Relaxed crystal structures

In5SbTe4 (I4/mmm), relaxed in r2SCAN+rVV10:
{"group": "I4/mmm", "cell": {"a": 4.352, "c": 30.822}, "sites": [["In", "2a", 0, 0, 0], ["In", "4e", 0, 0, 0.2006], ["In", "4e", 0, 0, 0.4028], ["Sb", "2b", 0, 0, 0.5], ["Te", "4e", 0, 0, 0.1019], ["Te", "4e", 0, 0, 0.3013]]}

Li5Te4I (I4/mmm), relaxed in r2SCAN+rVV10:
{"group": "I4/mmm", "cell": {"a": 4.029, "c": 29.353}, "sites": [["Li", "2a", 0, 0, 0], ["Li", "4e", 0, 0, 0.1992], ["Li", "4e", 0, 0, 0.401], ["I", "2b", 0, 0, 0.5], ["Te", "4e", 0, 0, 0.108], ["Te", "4e", 0, 0, 0.2944]]}

Li5Te4F (I-4), relaxed in r2SCAN+rVV10:
{"group": "I-4", "cell": {"a": 11.801, "c": 3.07}, "sites": [["F", "2a", 0, 0, 0], ["Li", "2c", 0, 0.5, 0.25], ["Li", "8g", 0.1407, 0.0796, -0.0015], ["Te", "8g", 0.0769, 0.2762, 0.5021]]}

Po5Te4I (I4/mmm), relaxed in r2SCAN+rVV10:
{"group": "I4/mmm", "cell": {"a": 4.591, "c": 33.322}, "sites": [["Po", "2a", 0, 0, 0], ["Po", "4e", 0, 0, 0.2028], ["Po", "4e", 0, 0, 0.3927], ["I", "2b", 0, 0, 0.5], ["Te", "4e", 0, 0, 0.0972], ["Te", "4e", 0, 0, 0.2973]]}

Pb5Te4I (I4/m), relaxed in r2SCAN:
{"group": "I4/m", "cell": {"a": 10.451, "c": 6.594}, "sites": [["I", "2a", 0, 0, 0], ["Pb", "2b", 0, 0, 0.5], ["Pb", "8h", 0.3193, 0.1033, 0], ["Te", "8h", 0.2015, 0.3969, 0]]}

Po5Te4I (R-3m), relaxed in r2SCAN+rVV10:
{"group": "R-3m", "cell": {"a": 4.485, "c": 60.818}, "sites": [["I", "3a", 0, 0, 0], ["Po", "6c", 0, 0, 0.2937], ["Po", "6c", 0, 0, 0.4039], ["Te", "6c", 0, 0, 0.1014], ["Te", "6c", 0, 0, 0.1968], ["Po", "3b", 0, 0, 0.5]]}

Po5Te4I (C2/m), relaxed in r2SCAN+rVV10:
{"group": "C2/m", "cell": {"a": 8.024, "b": 4.337, "c": 20.795, "beta": 91.34}, "sites": [["Po", "2a", 0, 0, 0], ["Po", "4i", 0.0797, 0, 0.2892], ["Po", "4i", 0.2594, 0, 0.6193], ["Te", "4i", 0.3461, 0, 0.9082], ["Te", "4i", 0.4124, 0, 0.1959], ["I", "2d", 0, 0.5, 0.5]]}

Pd5SbTe4 (R-3m), relaxed in r2SCAN:
{"group": "R-3m", "cell": {"a": 4.17, "c": 42.854}, "sites": [["Sb", "3a", 0, 0, 0], ["Pd", "6c", 0, 0, 0.3652], ["Pd", "6c", 0, 0, 0.433], ["Pd", "3b", 0, 0, 0.5], ["Te", "6c", 0, 0, 0.2675], ["Te", "6c", 0, 0, 0.1328]]}

BiPo5Te4 (R-3m), relaxed in r2SCAN+rVV10:
{"group": "R-3m", "cell": {"a": 4.678, "c": 54.791}, "sites": [["Bi", "3a", 0, 0, 0], ["Te", "6c", 0, 0, 0.3022], ["Po", "6c", 0, 0, 0.4016], ["Po", "6c", 0, 0, 0.0998], ["Te", "6c", 0, 0, 0.1987], ["Po", "3b", 0, 0, 0.5]]}

PoTe4At5 (I4/mmm), relaxed in r2SCAN:
{"group": "I4/mmm", "cell": {"a": 4.511, "c": 43.558}, "sites": [["At", "2a", 0, 0, 0], ["At", "4e", 0, 0, 0.2001], ["At", "4e", 0, 0, 0.3994], ["Po", "2b", 0, 0, 0.5], ["Te", "4e", 0, 0, 0.1002], ["Te", "4e", 0, 0, 0.2998]]}
